Relaxed surfaces of La2InN (Cmcm)

Miller indices refer to the conventional cell with roughly a = 3.6 Å, b = 20.1 Å, c = 5.1 Å. A slab's termination, or an adsorbate's site, needn't be the most stable one. Unless it was free, the lattice is the bulk crystal's, which may come from another functional.

A (150) slab (8 In, 16 La and 8 N atoms), relaxed in PBEsol:
32
Lattice="5.1174 0 0 0 13.5765 0 0 0 24.8501" pbc="T T F"
In 1.279 5.145 7.977
La 3.838 3.033 8.115
La 1.279 0.436 8.228
N 3.838 0.664 8.585
N 1.279 11.63 8.623
La 1.279 9.175 8.653
La 3.838 11.778 8.657
In 3.838 6.584 8.87
In 1.279 3.019 10.358
N 1.279 9.107 10.992
La 3.838 0.82 11.084
La 1.279 11.734 11.13
N 3.838 11.858 11.116
La 1.279 6.598 11.167
La 3.838 9.26 11.213
In 3.838 4.344 11.296
In 1.279 0.516 13.554
La 1.279 9.176 13.638
N 1.279 6.578 13.734
La 3.838 6.702 13.72
La 3.838 11.838 13.683
La 1.279 4.039 13.766
N 3.838 9.329 13.858
In 3.838 1.841 14.492
In 1.279 11.852 15.98
La 1.279 6.658 16.193
N 3.838 6.806 16.228
La 3.838 9.261 16.197
N 1.279 4.196 16.265
La 3.838 4.424 16.622
La 1.279 1.827 16.735
In 3.838 13.291 16.873

A (001) slab (6 In, 12 La and 6 N atoms), relaxed in PBEsol:
24
Lattice="3.6325 0 0 -1.8163 10.0921 0 0 0 28.4336" pbc="T T F"
La 0 5.742 7.807
In 0 9.343 7.803
La 0 2.268 7.916
N 1.816 3.994 7.895
N 0 6.005 10.182
La 1.816 7.766 10.335
In 1.816 0.811 10.428
La 1.816 4.212 10.435
La 0 5.838 12.905
In 0 9.263 12.912
La 0 2.269 12.995
N 1.816 3.998 13
N 0 6.094 15.434
La 1.816 7.823 15.439
In 1.816 0.829 15.522
La 1.816 4.255 15.528
La 0 5.88 17.999
In 0 9.281 18.005
La 0 2.327 18.099
N 1.816 4.087 18.252
N 0 6.098 20.539
La 1.816 7.824 20.518
In 1.816 0.749 20.631
La 1.816 4.35 20.627

A (130) slab (8 In, 16 La and 8 N atoms), relaxed in PBEsol with the first 11 atoms held:
32
Lattice="5.1174 0 0 0 11.4691 0 0 0 28.3002" pbc="T T F"
N 1.279 2.647 12.392
La 3.838 2.879 12.517
La 1.279 0.272 13.174
In 1.279 8.151 13.299
In 3.838 9.61 14.087
La 3.838 6.019 14.213
La 1.279 3.413 14.87
N 3.838 3.644 14.995
N 1.279 0.922 15.589
La 3.838 1.153 15.714
La 1.279 10.016 16.37
La 3.838 9.16 7.93
La 1.279 6.73 8.518
N 3.838 7.072 8.73
N 1.279 4.458 9.368
La 3.838 4.627 9.39
La 1.279 2.13 10.026
In 1.279 9.767 10.084
In 3.838 11.358 10.752
La 3.838 7.749 11.135
La 1.279 5.181 11.775
N 3.838 5.316 11.768
In 1.279 6.449 16.61
In 3.838 7.968 17.26
La 3.838 4.158 17.485
N 3.838 1.543 18.074
La 1.279 1.626 18.17
N 1.279 10.666 18.743
La 3.838 10.905 19.063
In 1.279 4.97 19.426
La 1.279 8.378 19.568
In 3.838 6.453 20.083

A (151) slab (10 In, 20 La and 10 N atoms), relaxed in PBEsol:
40
Lattice="6.2756 0 0 -1.0191 12.5176 0 0 0 26.6855" pbc="T T F"
La 3.859 10.964 7.865
La 2.307 6.694 8.086
N 3.282 8.827 8.382
In 6.131 1.701 8.654
In 0.799 12.01 8.8
La 5.338 7.786 9.031
N 3.983 5.657 9.245
La 3.137 3.21 9.321
N 1.112 7.066 10.19
La -0.044 4.725 10.387
La 2.111 9.392 10.416
In 4.189 0.224 10.784
In 5.249 10.555 11.028
N 2.101 3.688 11.444
La 3.091 6.054 11.493
La 1.099 1.421 11.739
La -0.042 7.583 12.58
N 5.247 5.307 12.699
La 4.191 2.976 12.883
In 1.044 11.022 13.195
In 3.161 8.756 13.49
La 1.033 4.285 13.803
N -0.023 1.953 13.987
La 4.248 12.195 14.105
La 4.125 5.839 14.946
La 2.133 1.207 15.193
N 3.124 3.572 15.242
In 5.231 9.223 15.658
In 1.035 7.036 15.901
La 5.268 2.536 16.299
La 2.094 10.386 16.269
N 4.112 0.195 16.495
N 1.242 1.603 17.44
La 2.087 4.051 17.364
La 5.143 11.992 17.654
In 3.406 7.768 17.885
In 5.369 5.559 18.031
N 0.923 10.951 18.304
La 2.917 0.567 18.6
La 0.347 8.814 18.821
